Relaxed point defects in Ag2MgGeTe4 (I-4)

Each is one defect in a periodic cell, named by the atoms that it adds and removes. Nearby atoms may have rearranged, and its site needn't be the most stable one. Unless it was free, the lattice is the bulk crystal's, which may come from another functional.

One Ag vacancy (Ag15Ge8Mg8Te32), relaxed in r2SCAN:
63
Lattice="-12.821 0 0 0 -12.821 0 19.2315 19.2315 12.4401" pbc="T T T"
Ag -6.41 -6.41 0
Ag 0 -6.41 0
Ag -6.41 0 0
Mg -9.699 -9.667 0.052
Mg -3.122 -3.154 0.052
Te -1.597 -1.27 1.432
Te 1.597 1.27 1.432
Te -1.664 -7.959 1.593
Te -8.12 -7.925 1.589
Te -4.701 -4.896 1.589
Te 1.664 -4.862 1.593
Te -8.071 -1.526 1.621
Te -4.75 1.526 1.621
Ag -0.092 -3.064 2.978
Ag 0.092 3.064 2.978
Ge -3.175 -6.417 3.091
Ge 3.175 -6.404 3.091
Ag -6.397 -3.23 3.121
Ge -3.191 -0.024 3.07
Ge 3.191 0.024 3.07
Ag -6.424 3.23 3.121
Te -1.655 -4.851 4.561
Te 4.696 -4.899 4.618
Te -4.698 -1.537 4.617
Te 1.695 -1.531 4.589
Te -1.695 1.531 4.589
Te 4.698 1.537 4.617
Te -4.696 4.899 4.618
Te 1.655 4.851 4.561
Mg 0 0 6.2
Mg 6.41 0 6.22
Ag -3.17 3.217 6.222
Ag 3.194 3.241 6.218
Mg 0 6.41 6.22
Mg 6.41 6.41 6.24
Ag -3.194 9.58 6.218
Ag 3.17 9.604 6.222
Te 1.512 1.714 7.822
Te 7.947 1.712 7.823
Te 4.874 11.109 7.823
Te 11.309 11.107 7.822
Te 4.88 4.715 7.851
Te 11.262 4.756 7.879
Te 1.559 8.065 7.879
Te 7.941 8.106 7.851
Ge 12.827 3.235 9.349
Ge 12.815 9.586 9.349
Ag 3.181 12.808 9.319
Ag 9.64 12.834 9.319
Ge 6.434 3.219 9.37
Ge 6.387 9.602 9.37
Ag 9.475 6.319 9.462
Ag 3.346 6.502 9.462
Te 14.369 4.746 10.847
Te 11.273 8.075 10.847
Te 7.937 11.161 10.819
Te 4.884 14.481 10.819
Te 14.336 11.112 10.851
Te 11.306 14.53 10.851
Te 7.681 4.813 11.008
Te 5.14 8.008 11.008
Mg 16.077 9.532 12.388
Mg 9.565 16.11 12.388
